Relaxed structures from a DFT study of interstitial H in amorphous In-Ga-Zn oxide (In:Ga:Zn = 1:3:2)

They can include metastable forms and reference structures, such as a clean host or a free molecule. Learned potentials proposed many of the starting structures, and made any amorphous part.

A periodic cell (Ga36HIn12O96Zn24, charge -1), relaxed in HSE06:
169
Lattice="12.808 0 0 0 12.808 0 0 0 12.808" pbc="T T T"
Ga 4.654 4.801 0.109
O 0.475 2.803 0.196
Ga 1.861 7.912 0.281
O 1.542 9.731 0.267
O 10.447 1.639 0.639
O 7.883 12.71 0.624
O 4.801 9.541 0.668
O 10.338 7.837 0.784
In 1.65 0.99 0.89
O 9.964 4.562 0.919
O 5.01 6.448 0.899
Ga 8.074 10.915 0.865
O 5.181 0.288 1.167
O 7.597 2.551 1.195
O 5.05 3.473 1.256
O 2.665 11.99 1.401
O 12.063 10.67 1.476
O 7.91 7.24 1.556
In 10.891 12.449 1.614
Ga 6.826 0.955 1.709
Ga 10.071 2.97 1.906
Zn 9.477 6.187 1.903
Ga 0.479 3.572 1.968
O 2.392 7.644 2.023
O 9.469 10.887 2.092
O 0.123 0.272 2.247
O 2.062 2.601 2.18
Ga 6.391 6.462 2.208
Zn 0.98 11.223 2.223
In 10.847 9.198 2.304
O 7.032 10.377 2.273
Zn 6.806 3.899 2.514
Ga 5.398 9.501 2.501
Ga 4.112 12.357 2.489
O 0.684 5.212 2.694
O 11.747 2.996 2.831
In 3.909 3.035 2.904
O 12.342 7.929 2.918
Zn 2.431 5.966 3.142
O 5.747 7.898 3.272
Ga 1.278 8.4 3.282
O 10.266 0.597 3.358
O 4.489 10.841 3.399
O 7.031 0.723 3.499
O 9.048 2.989 3.462
O 3.832 0.959 3.664
Ga 8.275 10.469 3.732
O 9.952 5.914 3.776
O 1.315 10.133 3.759
O 3.727 4.846 3.915
H 6.711 5.58 3.949
O 9.605 9.171 3.968
In 12.207 1.127 4.071
O 5.682 3.113 4.099
Ga 8.699 1.167 4.176
In 12.222 6.231 4.154
O 1.602 7.153 4.617
Zn 10.491 3.737 4.652
Zn 5.574 1.27 4.942
O 6.753 5.806 4.916
O 1.13 1.908 4.959
O 8.72 11.91 4.985
O 12.181 11.996 5.016
Ga 8.654 5.872 5.096
O 7.071 9.921 5.115
Ga 2.632 0.972 5.173
Ga 5.056 4.657 5.239
Ga 0.846 11 5.336
Zn 6.12 8.19 5.386
O 4.232 8.823 5.448
O 2.41 11.97 5.431
O 11.972 4.764 5.547
O 11.523 7.71 5.644
Ga 9.916 8.565 5.642
In 4.19 10.816 5.606
O 11.315 2.196 5.727
Zn 10.521 11.706 5.891
O 5.675 12.31 5.946
O 8.449 1.609 6.002
Zn 0.318 3.291 6.128
O 9.089 4.434 6.114
O 8.548 7.432 6.074
Ga 7.28 11.455 6.147
In 2.965 7.403 6.238
O 3.934 1.438 6.354
O 4.301 5.857 6.52
O 5.834 3.771 6.659
Zn 7.63 3.247 6.768
O 0.667 9.891 6.759
O 10.074 10.007 6.767
Ga 10.058 1.679 6.937
Ga 12.65 8.246 6.923
O 1.843 3.72 7.285
O 1.144 7.032 7.338
Zn 10.55 4.788 7.43
O 6.413 7.961 7.465
O 10.557 0.05 7.575
Ga 4.125 0.234 7.743
O 3.821 11.235 7.793
O 7.691 11.289 7.945
Ga 8.091 7.212 7.975
Zn 0.976 5.254 8.085
O 3.375 8.337 8.11
In 5.327 5.004 8.211
O 9.87 6.43 8.16
O 9.834 2.895 8.301
O 12.159 4.205 8.312
Ga 9.18 10.302 8.335
Ga 2.475 2.736 8.648
O 11.985 8.648 8.607
Ga 5.064 7.999 8.694
Zn 0.293 10.355 8.72
O 2.663 0.911 8.761
O 7.053 3.093 8.844
O 5.493 0.624 8.884
O 7.221 5.892 8.983
O 8.917 8.634 9.105
O 4.138 3.434 9.192
Zn 1.754 7.888 9.168
Ga 10.584 7.664 9.269
Ga 11.158 12.738 9.309
Ga 3.487 10.301 9.368
O 0.075 12.121 9.374
Zn 7.045 12.396 9.469
Ga 5.556 2.313 9.578
Ga 8.609 2.541 9.589
O 4.778 6.405 9.669
O 10.102 11.179 9.686
Ga 12.088 3.149 9.771
O 1.785 9.716 9.765
O 1.432 6.072 9.86
O 5.047 9.431 9.856
O 8.548 0.755 10.048
O 1.142 2.764 10.056
O 11.334 1.516 10.311
In 1.718 0.158 10.468
Zn 3.183 6.026 10.705
Ga 6.919 6.116 10.787
O 11.117 6.947 10.831
Zn 12.748 5.776 11.04
O 3.379 11.573 10.989
Zn 6.474 9.828 11.087
O 11.49 4.268 11.153
O 6.401 11.703 11.19
O 5.898 1.876 11.323
O 8.793 3.136 11.357
Ga 10.041 10.596 11.431
O 8.628 6.074 11.574
O 6.498 7.846 11.607
O 11.577 9.635 11.599
O 6.029 4.763 11.652
In 4.837 0.185 11.825
Zn 2.078 3.145 11.772
O 2.903 1.311 11.949
Ga 9.804 4.672 11.871
O 3.234 7.681 11.863
In 8.996 0.967 12.05
O 3.033 4.727 12.122
Zn 11.994 1.563 12.19
O 8.471 9.851 12.174
O 0.457 12.746 12.179
Zn 6.904 3.196 12.331
Ga 11.608 7.935 12.287
O 10.341 12.144 12.322
Zn 0.072 10.826 12.414
O 0.361 7.03 12.55
Zn 8.43 7.783 12.622
Ga 4.891 7.905 12.597
Zn 3.205 10.58 12.737

A periodic cell (Ga36HIn12O96Zn24, charge -1), relaxed in r2SCAN:
169
Lattice="12.808 0 0 0 12.808 0 0 0 12.808" pbc="T T T"
Zn 3.188 10.619 0
O 0.492 2.826 0.181
O 1.535 9.722 0.178
Ga 1.849 7.912 0.258
Ga 4.839 4.69 0.35
O 10.508 1.633 0.52
O 7.814 12.612 0.539
O 4.812 9.583 0.588
O 7.904 2.337 0.842
O 9.937 4.559 0.785
O 10.383 7.856 0.75
Ga 8.131 10.875 0.847
In 1.648 1.038 0.875
O 5.115 0.385 1.136
O 5.134 6.378 1.108
O 12.092 10.694 1.416
O 2.636 12.031 1.42
Ga 6.819 0.984 1.547
In 10.901 12.473 1.501
O 5.437 3.509 1.639
O 7.984 7.213 1.599
Ga 9.95 2.944 1.735
Zn 9.628 6.197 1.77
Ga 0.457 3.584 1.951
O 2.428 7.71 2.004
O 2.119 2.687 2.145
O 9.514 10.895 2.091
O 0.103 0.317 2.224
Zn 0.953 11.281 2.246
In 10.892 9.216 2.3
O 7.08 10.378 2.27
Ga 6.458 6.742 2.402
Ga 5.357 9.728 2.412
Ga 4.081 12.479 2.516
O 0.685 5.234 2.655
O 11.645 3.051 2.77
O 12.421 7.991 2.914
Zn 2.439 5.988 3.015
In 3.926 3.075 3.057
Zn 6.981 3.54 3.092
O 10.2 0.662 3.226
O 5.567 8.121 3.17
O 8.895 3.022 3.3
Ga 1.35 8.46 3.311
O 6.933 0.964 3.373
O 4.468 10.958 3.379
O 10.076 5.974 3.626
O 7.019 5.503 3.687
Ga 8.302 10.467 3.731
O 3.815 1.027 3.752
O 3.82 4.999 3.809
O 1.339 10.199 3.773
In 12.141 1.1 4.035
O 9.604 9.15 3.957
Ga 8.637 1.098 4.102
In 12.235 6.269 4.112
H 4.957 7.444 4.326
Zn 10.559 3.785 4.434
O 5.59 3.154 4.513
O 1.669 7.15 4.601
Ga 8.543 5.852 4.739
O 1.094 1.908 4.872
O 8.651 11.982 4.93
O 12.093 11.956 4.97
Zn 5.504 1.282 5.112
O 7.105 9.962 5.149
Ga 5.121 4.958 5.242
Ga 2.588 0.983 5.26
O 4.977 7.036 5.256
Ga 0.813 11.034 5.369
O 12.029 4.783 5.519
O 11.239 2.215 5.632
O 11.478 7.674 5.643
Ga 9.829 8.457 5.627
O 2.349 12.011 5.575
O 9.234 4.514 5.767
Zn 6.37 8.33 5.808
In 4.013 10.463 5.761
O 8.347 1.665 5.876
O 8.333 7.35 5.887
Zn 10.466 11.64 5.9
Zn 0.263 3.237 6.042
O 5.61 12.418 6.099
In 2.997 6.941 6.234
Ga 7.193 11.527 6.153
O 6.582 4.896 6.446
O 3.848 1.527 6.481
Zn 7.772 3.428 6.564
O 9.938 9.944 6.727
Ga 9.966 1.688 6.832
O 3.959 5.152 6.752
O 0.604 9.883 6.759
Ga 12.646 8.213 6.907
Zn 10.628 4.889 7.138
O 1.641 3.6 7.304
O 1.098 6.94 7.338
O 10.504 0.081 7.508
Ga 4.124 0.159 7.727
O 6.514 8.038 7.734
O 3.482 8.03 7.93
O 3.77 11.19 7.945
O 7.639 11.283 7.943
O 9.498 3.009 8.021
O 9.909 6.495 7.967
Ga 8.108 7.072 7.999
Zn 0.911 5.178 8.114
In 5.463 4.895 8.248
O 12.006 4.275 8.347
Ga 9.086 10.226 8.331
Ga 2.467 2.679 8.585
O 11.982 8.618 8.594
O 2.607 0.859 8.736
O 6.77 3.095 8.725
Ga 5.048 7.951 8.832
Zn 0.305 10.278 8.758
O 5.356 0.557 9.05
O 7.355 5.784 9.091
Zn 1.883 7.754 9.089
O 4.053 3.435 9.24
Ga 10.591 7.628 9.235
O 8.932 8.576 9.155
Ga 11.123 12.716 9.242
Ga 8.429 2.634 9.438
O 0.02 12.047 9.39
Zn 7.004 12.374 9.462
Ga 3.446 10.394 9.555
O 10.022 11.191 9.624
Ga 5.412 2.271 9.675
Ga 12.103 3.161 9.749
O 1.819 9.55 9.717
O 4.92 6.324 9.781
O 1.568 5.948 9.882
O 8.412 0.861 9.994
O 4.898 9.35 9.995
O 1.135 2.73 10.076
O 11.293 1.529 10.197
In 1.638 0.234 10.45
Zn 3.306 5.858 10.803
Ga 6.888 6.16 10.833
O 11.142 6.857 10.782
Zn 0.021 5.735 11.018
O 8.812 3.292 11.128
O 3.277 11.589 11.056
O 11.566 4.237 11.187
Zn 6.346 9.8 11.214
O 6.335 11.666 11.16
O 5.865 1.946 11.412
Ga 10.02 10.574 11.361
O 11.58 9.628 11.518
O 8.639 6.174 11.575
Ga 9.845 4.772 11.729
O 6.463 7.848 11.721
In 4.806 0.191 11.793
Zn 2.125 3.176 11.763
O 6.086 4.796 11.786
O 2.9 1.334 11.927
In 8.929 1.011 12.009
O 3.277 7.514 11.959
Zn 12.005 1.644 12.087
Zn 7.081 3.273 12.227
Ga 11.617 7.925 12.21
O 8.481 9.806 12.159
O 10.276 12.133 12.245
O 0.411 12.781 12.17
O 3.227 4.608 12.309
Zn 0.072 10.838 12.354
O 0.363 7.011 12.519
Zn 8.43 7.817 12.641
Ga 4.882 7.818 12.751

A periodic cell (Ga36HIn12O96Zn24, charge -1), relaxed in HSE06:
169
Lattice="12.808 0 0 0 12.808 0 0 0 12.808" pbc="T T T"
Zn 3.189 10.614 0.008
O 0.484 2.817 0.191
O 1.54 9.718 0.181
Ga 1.848 7.91 0.266
Ga 4.845 4.699 0.351
O 10.5 1.627 0.529
O 7.792 12.578 0.538
O 4.819 9.574 0.591
O 7.872 2.299 0.799
O 9.937 4.554 0.789
O 10.394 7.868 0.762
In 1.632 1.032 0.876
Ga 8.151 10.86 0.864
O 5.107 0.378 1.129
O 5.148 6.379 1.111
O 12.091 10.695 1.431
O 2.625 12.039 1.42
Ga 6.813 0.961 1.54
In 10.902 12.469 1.516
O 5.426 3.515 1.638
O 7.99 7.21 1.591
Ga 9.983 2.948 1.741
Zn 9.631 6.198 1.768
Ga 0.462 3.575 1.958
O 2.405 7.698 2.012
O 2.122 2.68 2.134
O 9.526 10.892 2.103
O 0.094 0.317 2.224
In 10.9 9.217 2.308
O 7.102 10.35 2.28
Zn 0.953 11.283 2.254
Ga 6.471 6.742 2.403
Ga 5.373 9.721 2.414
Ga 4.075 12.475 2.507
O 0.671 5.224 2.666
O 11.654 3.045 2.773
O 12.413 7.993 2.945
In 3.926 3.067 3.041
Zn 2.423 5.981 3.036
Zn 6.976 3.539 3.099
O 10.207 0.654 3.235
O 5.574 8.114 3.167
O 8.898 3.011 3.275
Ga 1.346 8.452 3.322
O 6.941 0.97 3.358
O 4.477 10.958 3.35
O 10.085 5.964 3.623
O 3.804 1.026 3.735
O 7.05 5.501 3.669
Ga 8.307 10.457 3.746
O 3.795 4.968 3.819
O 1.328 10.191 3.772
In 12.14 1.091 4.04
O 9.622 9.158 3.964
Ga 8.639 1.099 4.093
In 12.223 6.264 4.112
H 4.96 7.425 4.321
Zn 10.555 3.773 4.445
O 5.572 3.147 4.502
O 1.68 7.154 4.61
Ga 8.555 5.853 4.733
O 1.09 1.896 4.859
O 8.646 11.978 4.928
O 12.095 11.959 4.972
Zn 5.49 1.272 5.103
Ga 2.581 0.97 5.242
O 4.976 7.017 5.242
O 7.118 9.953 5.161
Ga 5.083 4.929 5.256
Ga 0.81 11.032 5.362
O 12.031 4.782 5.511
O 11.246 2.211 5.631
Ga 9.834 8.458 5.631
O 2.339 12.006 5.567
O 11.475 7.663 5.654
O 9.234 4.52 5.771
Zn 6.373 8.314 5.803
In 3.995 10.439 5.777
O 8.367 1.672 5.86
O 8.345 7.346 5.88
Zn 10.462 11.645 5.896
Zn 0.275 3.237 6.027
O 5.622 12.42 6.094
In 3.006 6.955 6.231
Ga 7.191 11.522 6.154
O 3.83 1.507 6.465
O 6.545 4.857 6.45
Zn 7.79 3.433 6.595
O 0.599 9.881 6.745
O 9.945 9.946 6.726
Ga 9.97 1.689 6.826
O 3.942 5.17 6.76
Ga 12.652 8.212 6.901
Zn 10.638 4.913 7.133
O 1.627 3.592 7.315
O 1.105 6.946 7.329
O 10.517 0.09 7.507
Ga 4.118 0.162 7.719
O 6.516 8.041 7.731
O 3.491 8.036 7.917
O 7.659 11.296 7.94
O 9.481 2.989 8.021
O 9.902 6.508 7.974
Ga 8.111 7.094 8.014
O 3.757 11.202 7.951
Zn 0.913 5.183 8.115
In 5.455 4.902 8.249
Ga 9.106 10.248 8.329
O 12.001 4.287 8.355
Ga 2.458 2.686 8.599
O 11.985 8.628 8.579
O 6.781 3.117 8.749
Zn 0.327 10.286 8.738
O 2.624 0.873 8.765
Ga 5.049 7.947 8.826
O 5.381 0.575 8.993
O 7.339 5.815 9.095
Zn 1.891 7.76 9.072
O 8.945 8.597 9.144
O 4.058 3.435 9.21
Ga 10.597 7.647 9.226
Ga 11.152 12.726 9.232
O 0.043 12.057 9.377
Ga 8.432 2.626 9.452
Zn 7.001 12.384 9.459
Ga 5.407 2.269 9.642
Ga 3.454 10.399 9.556
O 10.038 11.211 9.629
O 1.831 9.556 9.705
Ga 12.111 3.179 9.758
O 4.902 6.323 9.763
O 1.563 5.964 9.882
O 8.397 0.87 10.038
O 4.898 9.347 9.983
O 1.14 2.759 10.082
O 11.317 1.536 10.185
In 1.649 0.225 10.457
Zn 3.299 5.862 10.808
Ga 6.905 6.16 10.844
O 11.148 6.897 10.775
Zn 0.01 5.768 11.014
O 8.807 3.3 11.129
O 3.281 11.591 11.061
O 6.3 11.674 11.144
O 11.559 4.261 11.18
Zn 6.33 9.807 11.212
O 5.81 1.951 11.387
Ga 10.02 10.594 11.366
O 11.571 9.644 11.533
O 8.655 6.177 11.575
Ga 9.838 4.76 11.738
O 6.461 7.847 11.717
In 4.796 0.197 11.8
Zn 2.125 3.165 11.784
O 6.097 4.811 11.798
O 2.883 1.319 11.94
In 8.912 0.998 12.043
O 3.281 7.507 11.981
Zn 11.996 1.626 12.09
Zn 7.055 3.249 12.19
Ga 11.612 7.941 12.212
O 8.489 9.814 12.163
O 0.412 12.777 12.163
O 3.24 4.6 12.304
O 10.265 12.138 12.272
Zn 0.072 10.833 12.371
O 0.355 7.03 12.524
Zn 8.434 7.822 12.639
Ga 4.889 7.813 12.757

A periodic cell (Ga36In12O96Zn24), relaxed in r2SCAN:
168
Lattice="12.808 0 0 0 12.808 0 0 0 12.808" pbc="T T T"
Ga 4.922 7.87 0.027
Zn 3.216 10.58 0.019
O 0.519 2.812 0.2
O 1.556 9.703 0.204
Ga 1.876 7.882 0.254
Ga 4.755 4.814 0.392
O 7.93 0.042 0.498
O 10.467 1.66 0.536
O 10.4 7.857 0.667
Ga 8.031 11.047 0.662
O 9.958 4.575 0.787
O 4.82 9.595 0.756
In 1.652 1.006 0.893
O 5.162 0.308 1.203
O 7.724 2.623 1.187
O 5.138 6.475 1.241
O 12.097 10.698 1.414
O 2.662 12.003 1.453
In 10.918 12.499 1.468
Ga 6.827 1.032 1.594
O 5.247 3.585 1.631
O 8.01 7.257 1.557
Zn 9.63 6.23 1.73
Ga 9.985 3.004 1.754
O 9.505 10.904 1.861
Ga 0.473 3.548 1.977
O 2.445 7.656 2.004
O 0.088 0.285 2.245
O 2.082 2.588 2.208
In 10.895 9.191 2.217
O 7.057 10.727 2.242
Zn 0.954 11.25 2.254
Ga 6.522 6.833 2.487
Ga 5.477 9.778 2.527
O 0.677 5.214 2.629
Ga 4.079 12.464 2.563
O 11.672 2.97 2.784
O 12.424 7.991 2.847
Zn 6.984 3.613 2.892
Zn 2.448 5.957 3.047
In 3.881 3.048 3.095
Ga 1.347 8.434 3.274
O 10.166 0.429 3.352
O 6.992 0.881 3.417
O 9.025 3.02 3.371
O 6.069 8.336 3.385
Ga 8.502 10.722 3.468
O 4.445 10.942 3.505
O 7.147 5.471 3.578
O 10.159 5.974 3.558
O 3.863 0.998 3.819
O 1.404 10.17 3.77
O 9.613 9.297 3.894
In 12.129 1.031 4.075
Ga 8.678 1.254 4.064
O 3.526 4.806 4.05
In 12.272 6.273 4.09
O 5.652 3.194 4.428
Zn 10.64 3.783 4.456
O 1.607 7.15 4.594
Ga 8.623 5.862 4.65
O 1.083 1.823 4.921
O 8.52 11.703 5.034
O 12.126 11.904 5.037
Zn 5.631 1.381 5.091
O 4.87 6.813 5.166
Ga 2.62 1.004 5.311
Ga 5.062 4.92 5.302
Ga 0.86 10.98 5.365
O 12.07 4.787 5.529
Zn 6.275 8.044 5.544
Ga 9.817 8.484 5.544
O 2.428 11.973 5.525
O 11.483 7.728 5.571
O 11.248 2.197 5.657
O 9.278 4.551 5.739
O 8.319 7.401 5.67
O 6.104 9.989 5.684
In 4.287 10.97 5.71
O 8.378 1.623 5.865
Zn 10.463 11.585 5.931
Zn 0.278 3.214 6.026
In 3.018 6.763 6.167
O 5.694 12.602 6.17
Ga 7.123 11.425 6.268
O 3.834 1.566 6.55
Zn 7.825 3.435 6.45
O 6.569 4.806 6.48
O 9.876 9.902 6.739
O 0.682 9.847 6.758
Ga 9.97 1.678 6.864
O 3.921 4.993 6.88
Ga 12.67 8.193 6.853
Zn 10.634 4.908 7.127
O 1.11 6.906 7.29
O 1.558 3.553 7.372
O 10.523 0.066 7.509
O 6.541 7.887 7.602
O 3.519 8.092 7.734
O 3.86 11.246 7.846
Ga 4.115 0.274 7.853
O 9.881 6.547 7.877
O 9.412 3.019 8.004
Ga 8.087 7.028 8.044
O 7.615 11.261 8.044
Zn 0.877 5.177 8.116
In 5.471 4.847 8.289
O 11.944 4.327 8.414
Ga 9.068 10.188 8.364
O 11.985 8.61 8.537
Ga 2.417 2.688 8.664
Ga 5.067 7.929 8.672
O 2.543 0.847 8.762
Zn 0.316 10.245 8.756
O 6.648 3.087 8.868
Zn 1.954 7.754 8.958
O 7.384 5.723 9.152
Ga 10.595 7.627 9.19
O 8.916 8.551 9.213
Ga 11.149 12.688 9.242
O 5.273 0.542 9.27
Ga 8.343 2.674 9.434
O 3.961 3.413 9.411
O 0.036 12.01 9.419
Ga 3.509 10.388 9.47
Zn 6.977 12.37 9.546
O 1.895 9.541 9.631
O 10.041 11.174 9.612
O 4.914 6.364 9.734
Ga 12.074 3.155 9.769
O 1.584 5.984 9.845
O 5.008 9.382 9.802
O 8.387 0.873 9.911
Ga 5.337 2.295 9.876
O 1.088 2.709 10.134
O 11.248 1.508 10.229
In 1.649 0.19 10.495
O 11.158 6.839 10.724
Zn 3.312 5.918 10.783
Ga 6.866 6.16 10.862
Zn 0.034 5.717 10.973
O 3.324 11.533 11.037
Zn 6.4 9.746 11.086
O 8.77 3.239 11.187
O 11.551 4.219 11.218
Ga 10.063 10.563 11.348
O 6.402 11.615 11.306
O 11.623 9.622 11.49
O 5.9 1.916 11.567
O 8.631 6.16 11.59
Ga 9.829 4.763 11.735
O 6.458 7.865 11.734
In 4.821 0.146 11.848
In 9.074 1.039 11.844
Zn 2.158 3.182 11.786
O 6.041 4.835 11.849
O 2.92 1.307 11.947
O 3.348 7.572 11.977
Zn 12.031 1.68 12.11
Ga 11.653 7.903 12.146
O 8.478 9.852 12.103
O 10.331 12.15 12.191
O 0.414 12.77 12.202
O 3.16 4.699 12.315
Zn 7.046 3.304 12.352
Zn 0.095 10.815 12.368
O 0.398 7.001 12.468
Zn 8.447 7.85 12.607
